Relaxed structures from a DFT study of an N vacancy near the interface of pseudomorphic Al0.25Ga0.75N on GaN(0001)

They can include metastable forms and reference structures, such as a clean host or a free molecule. Learned potentials proposed many of the starting structures, and made any amorphous part.

A periodic cell (Al20Ga140N159, charge -4, net moment 1 μB), relaxed in r2SCAN:
319
Lattice="12.7344 0 0 0 11.0283 0 0 0 25.7721" pbc="T T T"
N 3.174 1.832 0.663
N 6.348 1.837 0.724
N 9.527 1.816 0.662
N 12.724 1.823 0.707
N 1.58 4.584 0.71
N 4.762 4.595 0.714
N 7.947 4.582 0.708
N 11.137 4.567 0.709
N 6.361 7.335 0.671
N 9.558 7.319 0.722
N 12.732 7.337 0.665
N 3.178 7.352 0.715
N 1.593 10.1 0.71
N 4.774 10.1 0.72
N 11.14 10.085 0.714
N 7.957 10.032 0.836
Ga 1.589 0.915 1.325
Ga 4.774 0.92 1.324
Ga 7.942 0.884 1.308
Ga 11.109 0.907 1.31
Ga 9.533 3.635 1.31
Ga 3.179 3.661 1.329
Ga 6.357 3.657 1.333
Ga 12.724 3.656 1.339
Ga 1.584 6.427 1.33
Ga 4.778 6.429 1.332
Ga 7.95 6.418 1.33
Ga 11.147 6.406 1.33
Ga 3.186 9.191 1.343
Ga 12.731 9.174 1.327
Ga 6.361 9.159 1.355
Ga 9.556 9.154 1.37
N 1.587 0.91 3.287
N 4.761 0.908 3.296
N 7.95 0.908 3.298
N 11.134 0.907 3.283
N 3.176 3.664 3.289
N 6.359 3.672 3.299
N 9.543 3.662 3.285
N 12.73 3.663 3.295
N 1.586 6.423 3.289
N 4.769 6.424 3.293
N 7.952 6.423 3.295
N 11.145 6.416 3.291
N 0 9.175 3.289
N 3.176 9.181 3.299
N 6.345 9.168 3.322
N 9.563 9.166 3.328
Ga 3.177 1.827 3.926
Ga 6.361 1.827 3.914
Ga 9.539 1.823 3.917
Ga 12.724 1.823 3.918
Ga 1.586 4.584 3.922
Ga 4.769 4.585 3.923
Ga 7.954 4.582 3.92
Ga 11.133 4.577 3.92
Ga 3.179 7.343 3.925
Ga 6.361 7.337 3.938
Ga 9.55 7.331 3.932
Ga 12.73 7.341 3.927
Ga 1.586 10.101 3.923
Ga 4.766 10.102 3.934
Ga 7.953 10.095 3.909
Ga 11.144 10.1 3.928
N 3.176 1.832 5.885
N 6.359 1.831 5.881
N 9.546 1.83 5.881
N 12.729 1.83 5.879
N 1.586 4.589 5.881
N 4.767 4.588 5.883
N 7.954 4.586 5.883
N 11.137 4.586 5.881
N 3.178 7.346 5.884
N 6.362 7.34 5.894
N 9.547 7.338 5.89
N 12.73 7.345 5.884
N 1.586 10.103 5.882
N 4.767 10.104 5.893
N 7.954 10.099 5.88
N 11.142 10.103 5.888
Ga 1.585 0.913 6.518
Ga 4.77 0.914 6.518
Ga 7.953 0.91 6.51
Ga 11.137 0.913 6.517
Ga 3.177 3.67 6.518
Ga 6.362 3.668 6.516
Ga 9.545 3.667 6.516
Ga 12.729 3.668 6.516
Ga 1.587 6.426 6.519
Ga 4.769 6.425 6.521
Ga 7.955 6.422 6.522
Ga 11.139 6.423 6.52
Ga 3.177 9.184 6.522
Ga 6.364 9.184 6.516
Ga 9.546 9.183 6.514
Ga 12.73 9.184 6.52
N 1.588 0.915 8.476
N 4.771 0.917 8.477
N 7.955 0.915 8.472
N 11.14 0.916 8.475
N 3.18 3.673 8.476
N 6.363 3.673 8.477
N 9.548 3.673 8.475
N 12.732 3.672 8.477
N 1.589 6.429 8.476
N 4.771 6.429 8.478
N 7.956 6.429 8.479
N 11.141 6.428 8.477
N 3.179 9.186 8.481
N 6.364 9.187 8.475
N 9.548 9.186 8.476
N 12.732 9.186 8.477
Ga 3.18 1.835 9.111
Ga 6.364 1.833 9.111
Ga 9.546 1.834 9.108
Ga 12.731 1.833 9.113
Ga 1.589 4.593 9.113
Ga 4.771 4.592 9.113
Ga 7.957 4.592 9.113
Ga 11.138 4.592 9.113
Ga 3.179 7.348 9.115
Ga 6.364 7.35 9.11
Ga 9.548 7.348 9.112
Ga 12.732 7.349 9.112
Ga 1.587 10.107 9.115
Ga 4.774 10.107 9.112
Ga 7.955 10.107 9.11
Ga 11.14 10.107 9.111
N 3.179 1.84 11.067
N 6.363 1.836 11.07
N 9.547 1.839 11.065
N 12.731 1.837 11.072
N 1.59 4.598 11.072
N 4.768 4.598 11.072
N 7.958 4.598 11.072
N 11.137 4.598 11.072
N 3.179 7.351 11.074
N 6.363 7.354 11.066
N 9.548 7.35 11.071
N 12.731 7.353 11.068
N 1.586 10.112 11.073
N 4.774 10.112 11.072
N 7.953 10.112 11.069
N 11.142 10.111 11.071
Ga 1.59 0.921 11.71
Ga 4.77 0.921 11.709
Ga 7.957 0.921 11.707
Ga 11.137 0.921 11.708
Ga 3.18 3.676 11.71
Ga 6.363 3.678 11.697
Ga 9.548 3.675 11.707
Ga 12.731 3.678 11.698
Ga 1.587 6.436 11.712
Ga 4.774 6.436 11.71
Ga 7.954 6.437 11.708
Ga 11.141 6.436 11.71
Ga 3.18 9.192 11.7
Ga 6.364 9.19 11.708
Ga 9.547 9.191 11.697
Ga 12.731 9.19 11.711
N 0 3.681 13.647
N 6.365 3.683 13.645
N 3.183 9.195 13.649
N 9.55 9.195 13.645
N 1.623 0.941 13.672
N 4.742 0.942 13.671
N 7.989 0.942 13.669
N 11.111 0.941 13.671
N 3.182 3.645 13.672
N 9.551 3.646 13.669
N 1.56 6.456 13.676
N 4.806 6.458 13.673
N 7.926 6.459 13.671
N 11.174 6.458 13.673
N 0 9.158 13.674
N 6.367 9.159 13.67
Ga 0 1.844 14.287
Al 3.182 1.844 14.274
Ga 6.365 1.845 14.285
Al 9.55 1.844 14.271
Ga 1.59 4.6 14.291
Ga 4.774 4.602 14.287
Ga 7.957 4.603 14.282
Ga 11.143 4.601 14.287
Al -0.001 7.357 14.278
Ga 3.183 7.359 14.292
Al 6.366 7.36 14.277
Ga 9.55 7.359 14.29
Ga 1.592 10.114 14.291
Ga 4.775 10.113 14.288
Ga 7.959 10.114 14.286
Ga 11.141 10.112 14.287
N 3.18 1.849 16.164
N 9.551 1.848 16.16
N 0.001 1.884 16.241
N 6.364 1.886 16.237
N 1.559 4.586 16.247
N 4.803 4.591 16.242
N 7.926 4.591 16.234
N 11.176 4.588 16.241
N 0 7.36 16.17
N 3.183 7.398 16.249
N 6.367 7.365 16.168
N 9.55 7.399 16.246
N 1.624 10.1 16.247
N 4.744 10.097 16.242
N 7.99 10.1 16.238
N 11.111 10.096 16.241
Ga 4.766 0.93 16.846
Ga 7.963 0.932 16.844
Ga 11.137 0.929 16.843
Al 6.366 3.691 16.837
Ga 9.548 3.682 16.84
Al 12.732 3.685 16.849
Ga 1.598 0.932 16.854
Ga 3.183 3.678 16.852
Ga 1.585 6.446 16.856
Ga 7.95 6.448 16.854
Ga 11.148 6.446 16.855
Ga 4.784 6.45 16.857
Ga 0 9.191 16.855
Al 3.186 9.201 16.852
Ga 6.371 9.196 16.86
Al 9.548 9.202 16.852
N 6.367 3.703 18.715
N 12.733 3.686 18.735
N 3.188 9.203 18.739
N 9.548 9.207 18.736
N 1.626 0.949 18.805
N 4.735 0.945 18.789
N 11.115 0.943 18.786
N 7.991 0.958 18.783
N 3.184 3.65 18.804
N 9.549 3.658 18.783
N 1.561 6.463 18.81
N 4.814 6.474 18.809
N 7.924 6.47 18.804
N 11.178 6.463 18.806
N 0.005 9.159 18.807
N 6.376 9.173 18.809
Al 3.188 1.848 19.415
Ga 6.364 1.865 19.398
Al 9.553 1.853 19.388
Ga 12.73 1.852 19.417
Ga 1.585 4.6 19.418
Ga 4.785 4.609 19.414
Ga 7.953 4.604 19.413
Ga 11.141 4.598 19.421
Al -0.001 7.361 19.419
Ga 3.187 7.374 19.422
Al 6.374 7.378 19.428
Ga 9.549 7.375 19.418
Ga 1.601 10.117 19.421
Ga 4.779 10.121 19.425
Ga 11.135 10.116 19.417
Ga 7.97 10.144 19.451
N 9.6 1.876 21.233
N 3.181 1.852 21.296
N 6.327 1.926 21.305
N 0.001 7.36 21.302
N 6.378 7.384 21.311
N 0.008 1.881 21.363
N 1.556 4.587 21.369
N 4.797 4.613 21.36
N 7.927 4.59 21.358
N 11.175 4.585 21.369
N 3.184 7.411 21.373
N 9.554 7.396 21.36
N 1.633 10.1 21.372
N 4.758 10.106 21.374
N 8.009 10.14 21.386
N 11.118 10.095 21.36
Ga 1.603 0.936 21.98
Ga 4.791 0.95 21.976
Ga 11.12 0.934 21.971
Ga 3.188 3.682 21.975
Al 6.357 3.695 21.97
Ga 9.543 3.651 21.985
Al 12.73 3.678 21.974
Ga 1.589 6.449 21.979
Ga 7.957 6.445 21.984
Ga 11.146 6.439 21.985
Ga 4.794 6.468 21.986
Ga 0.001 9.193 21.984
Al 3.202 9.212 21.985
Ga 6.413 9.232 22.018
Al 9.55 9.205 21.996
Ga 7.98 1.05 22.143
N 6.314 3.761 23.845
N 1.64 0.945 23.931
N 11.116 0.921 23.914
N 4.763 0.961 23.924
N 9.521 3.556 23.932
N 0.002 3.66 23.861
N 3.178 3.65 23.928
N 7.932 6.44 23.935
N 11.198 6.392 23.935
N 1.569 6.455 23.932
N 4.818 6.506 23.936
N 0.026 9.138 23.934
N 9.631 9.075 23.855
N 3.212 9.214 23.872
N 6.452 9.211 23.962
Ga 6.521 1.846 24.437
Al 9.358 1.611 24.488
Al 3.209 1.845 24.535
Ga 12.718 1.825 24.521
Ga 11.116 4.523 24.525
Ga 1.578 4.589 24.528
Ga 4.769 4.631 24.531
Ga 7.942 4.559 24.516
Al -0.001 7.336 24.537
Ga 9.57 7.31 24.536
Ga 3.192 7.383 24.532
Al 6.404 7.399 24.542
Ga 1.612 10.111 24.527
Ga 4.837 10.136 24.532
Ga 11.127 10.091 24.52
Ga 8.169 10.289 24.6

A periodic cell (Al20Ga140N159, charge -3), relaxed in r2SCAN:
319
Lattice="12.7344 0 0 0 11.0283 0 0 0 25.7721" pbc="T T T"
N 6.429 1.807 0.573
N 0.024 1.823 0.715
N 3.207 1.832 0.651
N 9.586 1.827 0.714
N 1.601 4.583 0.707
N 4.79 4.582 0.699
N 7.974 4.579 0.702
N 11.159 4.571 0.713
N 0.015 7.335 0.664
N 3.198 7.346 0.71
N 6.382 7.335 0.664
N 9.573 7.322 0.722
N 1.615 10.098 0.707
N 4.796 10.096 0.701
N 11.166 10.085 0.721
N 7.988 10.047 0.804
Ga 1.626 0.911 1.331
Ga 4.824 0.921 1.274
Ga 7.986 0.884 1.318
Ga 6.389 3.631 1.288
Ga 0.014 3.658 1.349
Ga 3.2 3.66 1.325
Ga 9.563 3.655 1.339
Ga 1.604 6.425 1.333
Ga 4.8 6.422 1.327
Ga 7.966 6.418 1.333
Ga 11.167 6.411 1.337
Ga 0.024 9.168 1.336
Ga 3.209 9.186 1.341
Ga 6.386 9.163 1.339
Ga 11.166 0.897 1.352
Ga 9.581 9.154 1.374
N 1.613 0.908 3.287
N 4.799 0.915 3.251
N 7.972 0.91 3.288
N 11.162 0.903 3.304
N 0.015 3.663 3.3
N 3.196 3.663 3.28
N 6.379 3.653 3.259
N 9.564 3.665 3.296
N 1.605 6.423 3.289
N 4.79 6.42 3.284
N 7.968 6.42 3.291
N 11.162 6.417 3.294
N 0.021 9.174 3.293
N 3.2 9.181 3.293
N 6.372 9.17 3.302
N 9.579 9.168 3.324
Ga 0.019 1.825 3.932
Ga 3.209 1.825 3.914
Ga 6.383 1.825 3.918
Ga 9.562 1.825 3.926
Ga 1.607 4.584 3.926
Ga 4.793 4.579 3.909
Ga 7.964 4.578 3.917
Ga 11.155 4.581 3.932
Ga 0.015 7.339 3.934
Ga 3.2 7.341 3.924
Ga 6.378 7.339 3.933
Ga 9.565 7.33 3.936
Ga 1.609 10.098 3.927
Ga 4.791 10.107 3.916
Ga 7.971 10.095 3.916
Ga 11.164 10.093 3.941
N 0.011 1.83 5.886
N 3.195 1.83 5.873
N 6.374 1.83 5.876
N 9.56 1.829 5.884
N 1.601 4.588 5.882
N 4.785 4.586 5.871
N 7.963 4.584 5.877
N 11.151 4.586 5.888
N 0.009 7.344 5.888
N 3.192 7.345 5.88
N 6.375 7.342 5.887
N 9.559 7.338 5.891
N 1.601 10.102 5.883
N 4.782 10.107 5.877
N 7.968 10.101 5.879
N 11.155 10.1 5.894
Ga 1.604 0.912 6.519
Ga 4.785 0.913 6.518
Ga 7.966 0.91 6.516
Ga 11.152 0.912 6.523
Ga 0.009 3.668 6.523
Ga 3.194 3.668 6.514
Ga 6.373 3.667 6.518
Ga 9.556 3.667 6.518
Ga 1.602 6.426 6.521
Ga 4.782 6.422 6.517
Ga 7.965 6.421 6.521
Ga 11.151 6.424 6.526
Ga 0.011 9.182 6.526
Ga 3.194 9.184 6.518
Ga 6.374 9.185 6.514
Ga 9.557 9.181 6.52
N 1.596 0.916 8.476
N 4.779 0.916 8.475
N 7.962 0.915 8.474
N 11.146 0.916 8.479
N 0.004 3.673 8.481
N 3.187 3.672 8.472
N 6.37 3.672 8.477
N 9.553 3.673 8.476
N 1.595 6.429 8.477
N 4.778 6.428 8.474
N 7.962 6.428 8.478
N 11.146 6.429 8.481
N 0.005 9.186 8.481
N 3.188 9.187 8.478
N 6.37 9.187 8.473
N 9.554 9.186 8.48
Ga 0.003 1.833 9.115
Ga 3.187 1.836 9.111
Ga 6.37 1.833 9.113
Ga 9.552 1.835 9.111
Ga 1.596 4.593 9.114
Ga 4.776 4.592 9.113
Ga 7.962 4.592 9.115
Ga 11.143 4.592 9.116
Ga 0.003 7.349 9.116
Ga 3.187 7.348 9.114
Ga 6.369 7.349 9.109
Ga 9.553 7.348 9.116
Ga 1.594 10.107 9.116
Ga 4.78 10.107 9.113
Ga 7.96 10.107 9.113
Ga 11.146 10.107 9.116
N 3.178 1.84 11.068
N 6.362 1.837 11.073
N 9.546 1.839 11.068
N 12.729 1.837 11.075
N 1.589 4.598 11.074
N 4.768 4.599 11.072
N 7.957 4.598 11.074
N 11.135 4.598 11.075
N 3.178 7.351 11.073
N 6.363 7.354 11.066
N 9.546 7.351 11.075
N 12.729 7.354 11.072
N 1.584 10.112 11.075
N 4.773 10.112 11.072
N 7.953 10.112 11.072
N 11.14 10.112 11.075
Ga 1.587 0.922 11.711
Ga 4.768 0.922 11.71
Ga 7.956 0.922 11.71
Ga 11.135 0.921 11.713
Ga 3.178 3.677 11.709
Ga 6.362 3.679 11.699
Ga 9.546 3.676 11.711
Ga 12.729 3.678 11.701
Ga 1.585 6.436 11.712
Ga 4.773 6.438 11.709
Ga 7.952 6.437 11.711
Ga 11.139 6.436 11.714
Ga 3.179 9.192 11.699
Ga 6.363 9.19 11.709
Ga 9.546 9.192 11.701
Ga 12.729 9.19 11.714
N 6.358 3.684 13.649
N 3.173 9.196 13.649
N 1.61 0.943 13.674
N 4.733 0.943 13.673
N 7.981 0.943 13.673
N 11.1 0.942 13.677
N 3.172 3.647 13.672
N 9.542 3.645 13.674
N 12.723 3.681 13.652
N 1.55 6.458 13.676
N 4.798 6.461 13.672
N 7.92 6.46 13.676
N 11.164 6.457 13.679
N 6.36 9.16 13.672
N 9.543 9.197 13.652
N 12.723 9.16 13.679
Al 3.17 1.846 14.271
Ga 6.356 1.846 14.285
Al 9.539 1.845 14.277
Ga 12.721 1.844 14.292
Ga 1.579 4.601 14.289
Ga 4.764 4.605 14.283
Ga 7.951 4.603 14.287
Ga 11.131 4.601 14.293
Ga 3.174 7.36 14.289
Al 6.359 7.361 14.277
Ga 9.541 7.362 14.295
Al 12.723 7.359 14.28
Ga 1.582 10.115 14.289
Ga 4.766 10.113 14.286
Ga 7.95 10.116 14.29
Ga 11.13 10.116 14.296
N 9.533 1.848 16.17
N 3.159 1.851 16.162
N 6.348 1.888 16.242
N 1.54 4.587 16.248
N 4.787 4.595 16.238
N 7.918 4.591 16.242
N 3.167 7.399 16.247
N 6.355 7.367 16.171
N 12.718 7.362 16.174
N 1.607 10.1 16.248
N 4.731 10.095 16.241
N 7.976 10.104 16.246
N 12.711 1.884 16.252
N 11.155 4.586 16.253
N 9.537 7.404 16.255
N 11.094 10.103 16.257
Ga 1.577 0.933 16.848
Ga 4.744 0.929 16.832
Ga 7.947 0.934 16.85
Ga 3.167 3.681 16.843
Al 6.35 3.698 16.829
Al 3.169 9.201 16.846
Ga 11.111 0.935 16.864
Ga 9.533 3.674 16.86
Al 12.715 3.686 16.851
Ga 1.57 6.447 16.852
Ga 7.938 6.45 16.855
Ga 11.132 6.446 16.857
Ga 4.769 6.455 16.85
Ga 6.358 9.198 16.86
Al 9.53 9.206 16.861
Ga 12.718 9.193 16.855
N 6.346 3.718 18.706
N 12.71 3.688 18.741
N 3.167 9.204 18.735
N 1.594 0.95 18.802
N 4.699 0.943 18.776
N 7.957 0.961 18.798
N 11.072 0.953 18.823
N 9.528 3.639 18.818
N 3.163 3.655 18.798
N 1.542 6.465 18.808
N 4.797 6.482 18.805
N 7.909 6.471 18.809
N 11.156 6.46 18.814
N 6.363 9.177 18.817
N 9.523 9.214 18.754
N 12.716 9.161 18.811
Al 9.502 1.84 19.448
Al 3.155 1.853 19.398
Ga 6.318 1.878 19.357
Ga 12.705 1.855 19.416
Ga 1.564 4.603 19.412
Ga 4.761 4.618 19.401
Ga 7.934 4.607 19.412
Ga 11.121 4.597 19.426
Ga 3.168 7.376 19.414
Al 6.358 7.38 19.424
Ga 9.532 7.377 19.42
Al 12.715 7.36 19.417
Ga 1.581 10.118 19.414
Ga 4.757 10.12 19.412
Ga 11.117 10.116 19.424
Ga 7.946 10.152 19.463
N 9.482 1.822 21.343
N 3.133 1.859 21.279
N 6.241 1.961 21.256
N 6.367 7.39 21.311
N 12.718 7.354 21.303
N 12.7 1.882 21.366
N 1.532 4.587 21.366
N 4.769 4.63 21.351
N 7.912 4.591 21.363
N 11.144 4.571 21.382
N 3.167 7.412 21.366
N 9.538 7.405 21.367
N 1.615 10.1 21.369
N 4.739 10.104 21.363
N 11.104 10.094 21.372
N 7.985 10.171 21.425
Ga 4.727 0.947 21.939
Al 6.324 3.722 21.939
Ga 1.571 0.934 21.972
Ga 11.099 0.923 21.982
Ga 9.516 3.646 22.003
Ga 3.166 3.687 21.963
Al 12.712 3.678 21.977
Ga 1.576 6.447 21.974
Ga 7.945 6.45 21.982
Ga 11.13 6.437 21.984
Ga 4.776 6.478 21.979
Al 3.184 9.21 21.976
Ga 6.389 9.231 22.023
Al 9.54 9.209 22
Ga 12.726 9.186 21.981
Ga 7.789 1.048 22.128
N 6.331 3.748 23.824
N 1.643 0.938 23.923
N 4.715 0.943 23.891
N 11.171 0.907 23.926
N 3.182 3.649 23.916
N 0.005 3.66 23.865
N 7.941 6.436 23.933
N 11.194 6.392 23.935
N 1.573 6.45 23.927
N 4.83 6.502 23.93
N 0.038 9.126 23.931
N 9.642 9.095 23.864
N 3.215 9.201 23.863
N 9.522 3.518 23.957
N 6.471 9.223 23.966
Ga 6.45 1.825 24.281
Ga 0.024 1.831 24.534
Al 3.198 1.847 24.526
Ga 11.128 4.527 24.535
Ga 1.587 4.591 24.528
Ga 4.775 4.626 24.52
Ga 7.95 4.562 24.521
Al 0.008 7.327 24.539
Ga 9.573 7.315 24.541
Ga 3.198 7.373 24.53
Al 6.413 7.401 24.54
Ga 1.624 10.104 24.527
Ga 4.831 10.121 24.517
Ga 11.168 10.073 24.535
Al 9.555 1.641 24.599
Ga 8.219 10.293 24.602

A periodic cell (Al20Ga140N159, charge -3), relaxed in r2SCAN:
319
Lattice="12.7344 0 0 0 11.0283 0 0 0 25.7721" pbc="T T T"
N 7.961 10.181 0.572
N 3.172 1.862 0.668
N 9.56 1.872 0.711
N 12.728 1.86 0.71
N 1.583 4.615 0.712
N 4.762 4.633 0.721
N 7.949 4.626 0.717
N 11.14 4.62 0.714
N 3.176 7.382 0.707
N 6.366 7.382 0.653
N 9.546 7.38 0.702
N 12.732 7.375 0.659
N 1.59 10.13 0.71
N 4.768 10.136 0.702
N 11.141 10.132 0.698
N 6.324 1.895 0.806
Ga 1.592 0.945 1.331
Ga 4.756 0.95 1.341
Ga 11.134 0.942 1.336
Ga 7.941 0.961 1.317
Ga 3.179 3.692 1.339
Ga 9.542 3.707 1.35
Ga 12.727 3.696 1.349
Ga 1.583 6.458 1.332
Ga 4.776 6.473 1.334
Ga 7.949 6.467 1.331
Ga 11.143 6.465 1.333
Ga 3.186 9.217 1.341
Ga 6.388 9.236 1.274
Ga 9.523 9.238 1.289
Ga 12.728 9.207 1.328
Ga 6.351 3.721 1.374
N 1.587 0.94 3.288
N 4.758 0.935 3.304
N 7.957 0.937 3.286
N 11.139 0.937 3.293
N 3.179 3.694 3.295
N 6.362 3.713 3.324
N 9.545 3.7 3.302
N 12.729 3.694 3.299
N 1.586 6.452 3.288
N 4.773 6.461 3.289
N 7.954 6.459 3.286
N 11.14 6.456 3.287
N 3.18 9.21 3.294
N 6.373 9.216 3.251
N 9.538 9.217 3.259
N 12.73 9.206 3.284
Ga 3.176 1.855 3.937
Ga 6.36 1.857 3.916
Ga 9.544 1.855 3.925
Ga 12.729 1.853 3.93
Ga 1.587 4.613 3.929
Ga 4.766 4.623 3.936
Ga 7.956 4.624 3.939
Ga 11.138 4.617 3.931
Ga 3.178 7.373 3.927
Ga 6.365 7.385 3.917
Ga 9.545 7.382 3.912
Ga 12.731 7.372 3.929
Ga 1.587 10.129 3.924
Ga 4.779 10.125 3.917
Ga 7.954 10.132 3.918
Ga 11.132 10.125 3.915
N 3.177 1.852 5.89
N 6.363 1.852 5.879
N 9.546 1.852 5.882
N 12.73 1.851 5.885
N 1.587 4.609 5.885
N 4.768 4.612 5.89
N 7.956 4.613 5.891
N 11.139 4.61 5.886
N 3.178 7.365 5.882
N 6.363 7.369 5.875
N 9.547 7.369 5.873
N 12.731 7.365 5.883
N 1.587 10.123 5.881
N 4.774 10.119 5.877
N 7.955 10.121 5.877
N 11.136 10.12 5.875
Ga 1.586 0.93 6.523
Ga 4.773 0.93 6.516
Ga 7.953 0.932 6.516
Ga 11.137 0.929 6.517
Ga 3.178 3.69 6.525
Ga 6.362 3.688 6.519
Ga 9.547 3.689 6.522
Ga 12.73 3.688 6.524
Ga 1.588 6.446 6.522
Ga 4.772 6.449 6.52
Ga 11.136 6.448 6.519
Ga 7.956 6.451 6.518
Ga 3.181 9.203 6.519
Ga 6.365 9.204 6.52
Ga 9.546 9.204 6.519
Ga 12.729 9.204 6.518
N 1.589 0.924 8.479
N 4.773 0.924 8.475
N 7.956 0.924 8.474
N 11.14 0.923 8.475
N 3.181 3.682 8.48
N 6.364 3.681 8.479
N 9.549 3.681 8.478
N 12.732 3.681 8.482
N 1.59 6.438 8.478
N 4.774 6.44 8.477
N 7.957 6.44 8.475
N 11.139 6.439 8.476
N 3.181 9.196 8.478
N 6.365 9.196 8.476
N 9.549 9.196 8.478
N 12.732 9.196 8.475
Ga 3.182 1.842 9.113
Ga 6.365 1.841 9.113
Ga 9.548 1.842 9.111
Ga 12.731 1.841 9.116
Ga 1.59 4.6 9.118
Ga 4.772 4.601 9.115
Ga 7.958 4.601 9.113
Ga 11.139 4.601 9.115
Ga 3.181 7.356 9.115
Ga 6.365 7.358 9.113
Ga 9.548 7.356 9.115
Ga 12.732 7.357 9.112
Ga 1.588 10.114 9.115
Ga 4.774 10.115 9.114
Ga 7.956 10.115 9.114
Ga 11.142 10.115 9.114
N 3.181 1.836 11.069
N 6.364 1.833 11.073
N 9.548 1.836 11.068
N 12.732 1.833 11.075
N 1.591 4.594 11.077
N 4.77 4.594 11.074
N 7.959 4.593 11.072
N 11.138 4.594 11.075
N 3.181 7.347 11.074
N 6.364 7.349 11.069
N 9.549 7.346 11.074
N 12.732 7.35 11.069
N 1.587 10.109 11.074
N 4.775 10.108 11.073
N 7.954 10.108 11.073
N 11.143 10.108 11.074
Ga 1.591 0.917 11.713
Ga 4.771 0.917 11.711
Ga 7.958 0.917 11.71
Ga 11.139 0.918 11.711
Ga 3.182 3.67 11.714
Ga 6.365 3.673 11.7
Ga 9.548 3.671 11.711
Ga 12.732 3.672 11.703
Ga 1.588 6.431 11.712
Ga 4.774 6.43 11.711
Ga 7.955 6.429 11.71
Ga 11.143 6.43 11.711
Ga 3.181 9.187 11.7
Ga 6.364 9.185 11.71
Ga 9.549 9.187 11.699
Ga 12.732 9.185 11.711
N 9.552 9.179 13.649
N 1.623 0.928 13.678
N 4.743 0.928 13.674
N 7.99 0.927 13.674
N 11.112 0.928 13.674
N 3.184 3.629 13.679
N 9.55 3.628 13.676
N 0 3.665 13.654
N 6.367 3.665 13.651
N 1.56 6.441 13.677
N 4.805 6.438 13.674
N 7.927 6.437 13.673
N 11.176 6.438 13.675
N 0.001 9.143 13.675
N 6.366 9.143 13.674
N 3.183 9.18 13.65
Ga 0 1.827 14.294
Al 3.184 1.826 14.281
Ga 6.367 1.827 14.289
Al 9.551 1.826 14.277
Ga 1.591 4.583 14.292
Ga 4.777 4.581 14.293
Ga 7.958 4.58 14.292
Ga 11.142 4.581 14.292
Al 0 7.341 14.277
Ga 3.184 7.342 14.289
Al 6.366 7.338 14.271
Ga 9.551 7.338 14.282
Ga 1.593 10.099 14.291
Ga 4.773 10.101 14.287
Ga 7.959 10.097 14.285
Ga 11.144 10.1 14.286
N 3.185 1.82 16.177
N 9.551 1.819 16.17
N 6.368 1.855 16.246
N 0.001 7.336 16.171
N 6.366 7.327 16.161
N 3.184 7.373 16.248
N 9.552 7.364 16.237
N 4.739 10.08 16.243
N 7.99 10.07 16.242
N 11.116 10.079 16.242
N 0 1.856 16.254
N 1.56 4.56 16.252
N 4.809 4.555 16.253
N 7.927 4.553 16.252
N 11.173 4.555 16.252
N 1.623 10.077 16.25
Ga 7.965 0.903 16.849
Ga 4.78 6.416 16.848
Ga 7.953 6.415 16.844
Ga 11.151 6.416 16.848
Al 3.184 9.175 16.848
Ga 6.359 9.16 16.833
Al 9.559 9.167 16.828
Ga 1.6 0.908 16.859
Ga 4.774 0.908 16.862
Ga 11.133 0.908 16.859
Ga 3.183 3.65 16.857
Al 6.368 3.65 16.859
Ga 9.55 3.643 16.862
Al 0.001 3.657 16.853
Ga 1.586 6.42 16.853
Ga 0.001 9.167 16.851
N 0.003 3.651 18.743
N 3.184 9.172 18.737
N 9.574 9.153 18.705
N 1.629 0.922 18.818
N 4.755 0.923 18.82
N 7.995 0.899 18.798
N 11.103 0.921 18.818
N 3.183 3.613 18.812
N 6.371 3.636 18.751
N 9.549 3.6 18.821
N 1.561 6.432 18.809
N 4.805 6.423 18.801
N 7.926 6.425 18.797
N 11.183 6.423 18.802
N 0.005 9.132 18.806
N 6.348 9.115 18.776
Al 3.195 1.816 19.429
Al 9.53 1.797 19.446
Ga 12.731 1.821 19.428
Ga 1.588 4.571 19.418
Ga 4.784 4.563 19.416
Ga 7.952 4.566 19.418
Ga 11.148 4.563 19.415
Al 0.001 7.332 19.411
Ga 3.188 7.341 19.414
Al 6.364 7.322 19.399
Ga 9.555 7.329 19.399
Ga 7.966 10.049 19.356
Ga 1.601 10.088 19.417
Ga 4.773 10.089 19.414
Ga 11.138 10.085 19.409
Ga 6.395 1.803 19.462
N 3.202 1.818 21.316
N 9.508 1.787 21.341
N 0.002 7.338 21.297
N 6.357 7.304 21.28
N 9.567 7.336 21.348
N 7.999 9.941 21.255
N 6.428 1.823 21.425
N 12.727 1.853 21.386
N 4.81 4.546 21.364
N 11.175 4.543 21.366
N 1.559 4.561 21.373
N 7.926 4.555 21.365
N 3.186 7.38 21.369
N 1.628 10.079 21.369
N 4.747 10.082 21.364
N 11.113 10.075 21.36
Ga 6.363 9.138 21.94
Al 9.565 9.135 21.938
Ga 1.606 0.913 21.985
Ga 4.812 0.916 22.024
Ga 11.106 0.909 22.002
Al 6.377 3.648 21.996
Ga 9.538 3.637 21.978
Al -0.001 3.657 21.98
Ga 3.188 3.652 21.982
Ga 1.588 6.428 21.975
Ga 4.781 6.41 21.977
Ga 7.953 6.415 21.967
Ga 11.156 6.406 21.973
Ga 0.001 9.175 21.974
Al 3.192 9.187 21.976
Ga 7.988 0.708 22.123
N 9.597 9.138 23.824
N 1.631 0.961 23.937
N 3.177 3.649 23.934
N 0 3.679 23.867
N 9.559 3.702 23.922
N 6.329 3.789 23.86
N 1.558 6.468 23.928
N 4.793 6.482 23.926
N 7.926 6.477 23.918
N 11.196 6.457 23.924
N 6.35 9.136 23.892
N 0.002 9.175 23.927
N 3.19 9.223 23.864
N 4.837 0.99 23.967
N 11.01 0.977 23.955
Ga 7.984 10.195 24.279
Ga 12.701 1.848 24.534
Al 3.232 1.851 24.545
Ga 1.585 4.6 24.533
Ga 4.759 4.626 24.54
Ga 7.941 4.623 24.53
Ga 11.157 4.609 24.534
Al 0.001 7.373 24.535
Ga 3.183 7.39 24.527
Al 6.366 7.368 24.527
Ga 9.557 7.353 24.523
Ga 1.601 10.128 24.531
Ga 11.115 10.127 24.518
Ga 4.803 10.153 24.519
Al 9.393 1.938 24.598
Ga 6.652 1.967 24.608
